Relaxed structures from a DFT study of interstitial H near the interface of Si3N4 on Si(001)

They can include metastable forms and reference structures, such as a clean host or a free molecule. Learned potentials proposed many of the starting structures, and made any amorphous part.

A periodic cell (H19N72Si163, charge -1), relaxed in HSE06:
254
Lattice="11.5491 0 0 0 11.5491 0 0.5542 0.4135 28.1478" pbc="T T T"
N 6.866 3.534 0.033
Si 6.556 8.943 0.033
N 11.411 5.01 0.102
N 6.544 10.63 0.116
H 0.105 5.977 0.27
N 4.043 3.943 0.465
N 4.152 0.219 0.569
Si 9.707 0.451 0.801
Si 9.927 4.551 0.981
Si 9.716 8.472 0.963
Si 2.489 3.465 1.146
Si 5.644 3.803 1.215
Si 2.546 11.521 1.236
Si 2.818 7.727 1.35
Si 5.638 11.41 1.409
Si 5.211 7.832 1.555
Si 9.966 2.365 2.215
Si 2.129 5.663 2.353
Si 9.774 6.389 2.372
Si 5.887 5.808 2.514
Si 9.633 10.204 2.483
Si 5.985 1.917 2.573
Si 2.168 9.645 2.587
Si 2.268 1.809 2.704
Si 5.714 9.68 2.931
Si 8.032 2.164 3.713
Si 0.185 6.057 3.707
Si 0.2 2.152 3.789
Si 7.877 6.053 3.773
Si 0.101 9.887 3.774
Si 3.968 5.775 3.895
Si 7.825 9.853 3.951
Si 4.144 1.935 4.059
Si 3.843 9.742 4.23
Si 0.18 4.111 5.118
Si 7.928 4.075 5.11
Si 0.168 7.929 5.149
Si 0.163 0.231 5.199
Si 7.891 0.281 5.215
Si 7.853 7.892 5.24
Si 4.044 3.931 5.31
Si 3.949 7.705 5.325
Si 4.003 0.131 5.502
Si 9.819 4.06 6.517
Si 9.798 0.191 6.594
Si 2.06 4.043 6.577
Si 6.025 4.031 6.558
Si 2.021 7.85 6.624
Si 5.934 7.839 6.601
Si 9.805 7.861 6.557
Si 2.01 0.212 6.697
Si 6.019 0.196 6.68
Si 9.809 2.155 7.922
Si 9.812 5.946 7.936
Si 9.794 9.784 7.94
Si 2.035 2.163 8
Si 5.975 2.151 7.985
Si 2.051 5.942 7.982
Si 5.966 5.927 7.955
Si 2.063 9.776 7.983
Si 5.976 9.767 7.965
Si 4.009 2.164 9.308
Si 7.906 2.155 9.324
Si 7.885 5.95 9.311
Si 11.7 5.949 9.349
Si 4.018 5.967 9.292
Si 7.881 9.742 9.343
Si 4.031 9.802 9.298
Si 11.693 9.781 9.341
Si 11.679 2.163 9.364
Si 4.003 0.195 10.606
Si 7.888 0.186 10.61
Si 11.725 0.189 10.638
Si 4 4.082 10.687
Si 7.879 4.073 10.723
Si 11.717 4.074 10.75
Si 7.865 7.818 10.746
Si 4.054 7.875 10.665
Si 11.672 7.861 10.71
H 2.08 6.116 11.082
Si 5.943 0.221 11.926
Si 2.109 7.557 11.939
Si 5.912 4.084 12.05
Si 2.102 11.711 11.99
Si 9.8 11.671 11.97
Si 2.113 4.121 12.094
Si 9.799 4.071 12.095
Si 5.916 7.837 12.104
Si 9.784 7.797 12.108
Si 2.078 9.717 13.237
Si 2.149 2.104 13.324
Si 5.88 2.124 13.319
Si 9.811 2.058 13.272
Si 5.966 9.871 13.289
Si 9.799 9.761 13.365
Si 5.872 5.914 13.569
Si 9.814 5.922 13.596
Si 2.155 5.899 13.676
Si 7.856 2.019 14.53
Si 4.003 10.008 14.541
Si 11.742 2.016 14.587
Si 7.86 9.743 14.68
Si 11.745 9.769 14.68
Si 4.014 2.178 14.787
Si 7.816 5.848 14.917
Si 11.764 5.918 15.021
Si 4.033 5.914 15.16
Si 7.848 11.722 15.928
Si 4.126 8.227 15.971
Si 11.649 11.709 16.003
Si 4.012 0.26 16.117
Si 7.869 3.739 16.08
Si 11.713 3.776 16.102
Si 7.773 7.87 16.148
Si 11.836 7.989 16.243
Si 4.006 3.785 16.574
H 9.603 9.813 17.154
Si 9.692 0.667 17.275
Si 9.798 3.134 17.284
Si 9.744 8.321 17.303
Si 2.358 8.681 17.391
Si 6.025 11.698 17.387
Si 1.991 11.782 17.392
Si 5.906 8.536 17.464
Si 6.172 3.202 17.644
Si 1.812 3.298 17.729
N 6.09 10.133 18.182
N 2.113 10.245 18.26
N 6.283 1.544 18.463
N 1.629 1.633 18.479
N 2.773 7.435 18.55
N 5.653 7.381 18.743
H 6.373 6.667 18.793
N 9.811 3.983 18.875
N 6.655 4.325 18.945
N 1.344 4.516 18.944
H 11.588 7.191 18.89
H 6.839 10.099 18.881
N 4.025 5.1 19.438
Si 4.179 6.834 19.406
N 11.141 9.881 19.443
Si 9.941 11.147 19.388
Si 1.36 7.335 19.534
Si 9.833 8.709 19.612
Si 8.233 4.06 19.668
Si 11.337 4.237 19.754
Si 1.253 10.146 19.786
Si 0.791 1.36 20.039
N 8.766 10.07 20.122
N 10.682 0.858 20.221
Si 6.421 1.693 20.214
Si 5.378 4.3 20.185
Si 2.476 4.896 20.258
H 10.064 1.641 20.398
N 7.829 2.623 20.619
N 1.638 8.73 20.551
N 5.112 2.706 20.705
N 0.509 2.916 20.655
N 1.746 6.331 20.814
N 1.603 11.532 20.805
H 4.007 10.237 20.886
N 9.31 7.761 20.992
H 6.152 8.688 21.025
N 8.401 5.048 21.083
N 4.157 7.168 21.184
N 10.956 5.057 21.266
N 6.001 0.57 21.509
Si 2.58 7.717 21.527
H 6.527 5.787 21.598
Si 8.367 9.219 21.595
N 5.787 5.101 21.662
Si 9.604 6.147 21.681
N 6.64 9.233 21.732
N 3.096 4.375 21.808
N 4.002 10.404 21.892
Si 11.255 3.481 22.038
Si 8.311 3.59 21.99
Si 4.894 1.795 22.157
Si 4.289 5.699 22.203
Si 2.661 11.476 22.224
Si 5.715 10.581 22.29
N 3.179 1.576 22.362
N 9.791 2.77 22.377
H 11.602 8.726 22.462
Si 2.511 3.108 22.828
H 11.022 11.579 22.806
N 11.315 7.956 23.052
N 2.416 8.078 23.115
N 0.829 3.047 23.213
N 8.979 9.541 23.229
N 9.287 6.418 23.416
N 8.008 3.806 23.703
N 5.446 2.028 23.818
Si 9.823 8.084 23.823
N 2.097 10.844 23.799
N 10.893 11.532 23.814
N 8.23 0.944 23.867
Si 9.117 2.412 23.9
N 4.226 5.941 23.911
Si 1.113 7.428 23.938
N 6.065 10.819 24.002
N 1.371 5.788 24.105
H 4.429 7.928 24.244
Si 9.233 11.078 24.181
Si 2.668 9.255 24.308
Si 6.594 0.878 24.445
N 3.085 3.521 24.372
H 0.614 5.273 24.541
Si 8.399 5.322 24.477
Si 2.839 5.195 24.745
N 4.3 8.83 24.69
Si 11.997 2.749 24.836
Si 0.803 11.545 24.769
N 7.046 6.286 24.891
Si 5.496 5.633 25.016
N 10.291 2.522 25.065
Si 4.468 2.786 25.067
N 1.406 8.444 25.32
Si 5.564 9.768 25.284
N 1.3 1.487 25.531
N 10.1 8.402 25.547
N 5.233 4.134 25.788
N 11.955 4.084 25.904
N 8.806 10.831 25.855
N 9.122 4.887 26.011
N 11.892 10.721 26.142
N 6.578 1.002 26.188
Si 10.314 3.725 26.25
N 3.93 1.72 26.311
N 6.984 8.832 26.279
Si 11.661 9.046 26.252
Si 6.772 7.067 26.442
Si 8.82 9.221 26.352
N 2.82 5.332 26.486
N 4.758 10.57 26.522
N 5.196 6.511 26.562
Si 2.313 1.713 26.94
Si 5.042 0.624 27
H 4.042 10.031 26.985
Si 8 11.93 27.034
Si 4.444 5.056 27.069
Si 1.427 4.567 27.162
H 10.256 3.244 27.631
Si 8.589 5.083 27.679
N 7.793 6.581 27.69
Si 11.994 11.08 27.821
N 9.03 1.316 27.904
N 2.074 3.178 27.936
N 11.596 9.257 28.017
N 2.034 11.884 27.996
H 7.757 2.98 28.126
H 8.383 7.314 28.071
H 2.991 8.325 28.068
N 8.839 8.997 28.059

A periodic cell (H19N72Si163, net moment 1 μB), relaxed in HSE06:
254
Lattice="11.5491 0 0 0 11.5491 0 0.5542 0.4135 28.1478" pbc="T T T"
N 6.868 3.532 0.035
Si 6.556 8.943 0.029
N 11.414 5.008 0.106
N 6.547 10.63 0.118
H 0.097 5.981 0.257
N 4.044 3.942 0.466
N 4.154 0.22 0.57
Si 9.709 0.452 0.797
Si 9.927 4.55 0.978
Si 9.715 8.472 0.961
Si 2.49 3.462 1.143
Si 5.644 3.802 1.213
Si 2.547 11.52 1.234
Si 2.82 7.726 1.347
Si 5.64 11.409 1.407
Si 5.213 7.834 1.554
Si 9.966 2.365 2.213
Si 2.129 5.661 2.346
Si 9.774 6.39 2.368
Si 5.887 5.808 2.51
Si 9.633 10.206 2.48
Si 5.987 1.916 2.572
Si 2.169 9.643 2.584
Si 2.269 1.807 2.703
Si 5.716 9.68 2.931
Si 8.034 2.163 3.714
Si 0.186 6.058 3.7
Si 0.201 2.153 3.786
Si 7.878 6.053 3.768
Si 0.101 9.888 3.768
Si 3.968 5.776 3.888
Si 7.826 9.855 3.951
Si 4.145 1.936 4.056
Si 3.843 9.743 4.226
Si 0.182 4.114 5.111
Si 7.928 4.078 5.106
Si 0.168 7.93 5.14
Si 0.164 0.231 5.193
Si 7.893 0.281 5.219
Si 7.854 7.891 5.235
Si 4.044 3.933 5.304
Si 3.95 7.704 5.317
Si 4.005 0.131 5.498
Si 9.822 4.059 6.509
Si 9.807 7.862 6.548
Si 9.806 0.192 6.596
Si 2.061 4.046 6.57
Si 6.024 4.032 6.553
Si 5.933 7.841 6.595
Si 2.022 7.853 6.614
Si 2.011 0.214 6.69
Si 6.016 0.197 6.681
Si 9.811 2.159 7.919
Si 5.97 5.93 7.949
Si 9.805 5.947 7.925
Si 9.796 9.778 7.937
Si 2.036 2.166 7.99
Si 5.976 2.156 7.982
Si 2.051 5.948 7.973
Si 2.067 9.777 7.972
Si 5.979 9.764 7.963
Si 4.006 2.175 9.299
Si 7.908 2.157 9.319
Si 7.885 5.947 9.307
Si 4.022 5.974 9.283
Si 11.692 5.953 9.335
Si 7.883 9.744 9.339
Si 4.028 9.801 9.292
Si 11.703 9.78 9.335
Si 11.685 2.174 9.355
Si 4.018 0.201 10.591
Si 7.889 0.188 10.602
Si 11.71 0.194 10.624
Si 3.998 4.091 10.689
Si 7.88 4.071 10.718
Si 7.87 7.818 10.734
Si 4.066 7.877 10.675
Si 11.665 7.858 10.716
Si 11.717 4.084 10.752
H 2.029 6.33 11.128
Si 2.102 0.183 11.948
Si 5.949 0.225 11.922
Si 5.915 4.086 12.047
Si 2.121 7.678 12.036
Si 9.795 11.675 11.967
Si 2.114 4.08 12.116
Si 9.796 4.074 12.094
Si 5.931 7.83 12.109
Si 9.779 7.79 12.118
Si 2.147 2.081 13.348
Si 5.882 2.125 13.315
Si 9.806 2.06 13.268
Si 2.067 9.821 13.303
Si 5.98 9.872 13.278
Si 9.785 9.764 13.358
Si 5.881 5.908 13.57
Si 9.805 5.916 13.6
Si 2.152 5.89 13.67
Si 7.854 2.019 14.53
Si 11.73 2.015 14.59
Si 4.039 9.995 14.556
Si 7.858 9.74 14.687
Si 11.708 9.758 14.701
Si 4.024 2.177 14.79
Si 7.814 5.843 14.926
Si 11.755 5.915 15.013
Si 4.041 5.905 15.152
Si 7.85 11.722 15.927
Si 4.123 8.21 15.979
Si 11.648 11.713 16.009
Si 4.012 0.259 16.119
Si 7.868 3.734 16.083
Si 11.717 3.775 16.103
Si 7.773 7.866 16.151
Si 11.837 7.976 16.252
Si 4.003 3.783 16.582
H 9.614 9.807 17.13
Si 9.691 0.666 17.279
Si 9.799 3.136 17.286
Si 9.743 8.316 17.308
Si 2.357 8.677 17.397
Si 6.03 11.694 17.391
Si 1.992 11.778 17.396
Si 5.907 8.528 17.469
Si 6.174 3.2 17.65
Si 1.812 3.296 17.735
N 6.087 10.127 18.178
N 2.111 10.241 18.256
N 6.28 1.541 18.46
N 1.629 1.63 18.476
N 2.77 7.428 18.546
N 5.649 7.372 18.739
H 6.374 6.665 18.804
N 9.811 3.982 18.872
N 6.654 4.323 18.944
N 1.343 4.513 18.942
H 11.588 7.186 18.886
H 6.823 10.092 18.891
N 4.023 5.092 19.432
Si 4.176 6.826 19.409
N 11.142 9.878 19.436
Si 9.941 11.143 19.395
Si 1.358 7.328 19.536
Si 9.832 8.707 19.617
Si 8.232 4.058 19.67
Si 11.336 4.235 19.757
Si 1.253 10.143 19.789
Si 0.792 1.357 20.044
N 8.765 10.068 20.121
N 10.683 0.859 20.216
Si 6.421 1.689 20.219
Si 5.375 4.296 20.188
Si 2.476 4.89 20.261
H 10.064 1.637 20.413
N 1.639 8.725 20.547
N 7.83 2.619 20.615
N 5.111 2.702 20.703
N 0.512 2.914 20.655
N 1.746 6.326 20.814
N 1.604 11.529 20.803
H 4.009 10.243 20.884
N 9.308 7.757 20.989
H 6.143 8.671 21.041
N 8.402 5.044 21.082
N 4.156 7.163 21.182
N 10.956 5.054 21.265
N 6 0.566 21.508
Si 2.58 7.715 21.529
H 6.529 5.783 21.599
Si 8.364 9.215 21.599
N 5.787 5.1 21.659
Si 9.604 6.145 21.683
N 6.638 9.23 21.732
N 3.099 4.371 21.808
N 4.002 10.4 21.891
Si 11.255 3.477 22.04
Si 8.313 3.585 21.991
Si 4.893 1.792 22.158
Si 4.289 5.696 22.206
Si 2.662 11.473 22.228
Si 5.713 10.577 22.293
N 3.178 1.574 22.36
N 9.792 2.764 22.374
H 11.602 8.736 22.478
Si 2.512 3.105 22.831
H 11.024 11.574 22.807
N 11.313 7.952 23.049
N 2.415 8.076 23.114
N 0.829 3.043 23.213
N 8.98 9.538 23.228
N 9.287 6.415 23.415
N 8.009 3.804 23.701
N 5.446 2.025 23.817
Si 9.823 8.08 23.824
N 2.097 10.841 23.799
N 10.893 11.529 23.815
N 8.23 0.941 23.865
Si 9.118 2.408 23.9
N 4.226 5.939 23.912
Si 1.112 7.424 23.937
N 6.064 10.816 24.003
N 1.371 5.784 24.102
H 4.428 7.925 24.248
Si 9.234 11.077 24.182
Si 2.667 9.252 24.309
Si 6.594 0.875 24.446
N 3.086 3.519 24.372
H 0.614 5.27 24.54
Si 8.398 5.32 24.477
Si 2.838 5.193 24.746
N 4.299 8.829 24.69
Si 11.998 2.747 24.837
Si 0.803 11.543 24.771
N 7.046 6.285 24.89
Si 5.496 5.632 25.017
N 10.291 2.52 25.065
Si 4.47 2.784 25.068
N 1.404 8.44 25.319
Si 5.563 9.766 25.286
N 1.301 1.485 25.532
N 10.1 8.399 25.547
N 5.234 4.132 25.788
N 11.955 4.083 25.904
N 8.807 10.83 25.855
N 9.121 4.885 26.01
N 11.893 10.718 26.143
N 6.579 1 26.188
Si 10.314 3.723 26.249
N 3.93 1.718 26.311
N 6.985 8.831 26.281
Si 11.661 9.044 26.253
Si 6.772 7.065 26.442
Si 8.82 9.22 26.351
N 2.82 5.331 26.487
N 4.759 10.568 26.526
N 5.196 6.51 26.563
Si 2.314 1.711 26.939
Si 5.043 0.623 27
H 4.038 10.031 26.984
Si 8.001 11.929 27.032
Si 4.445 5.055 27.068
Si 1.426 4.565 27.162
H 10.256 3.244 27.631
Si 8.588 5.082 27.678
N 7.791 6.58 27.692
Si 11.995 11.077 27.821
N 9.031 1.317 27.903
N 2.073 3.176 27.938
N 11.597 9.255 28.018
N 2.034 11.882 27.997
H 7.759 2.978 28.128
H 8.384 7.312 28.069
H 2.993 8.326 28.066
N 8.839 8.995 28.059
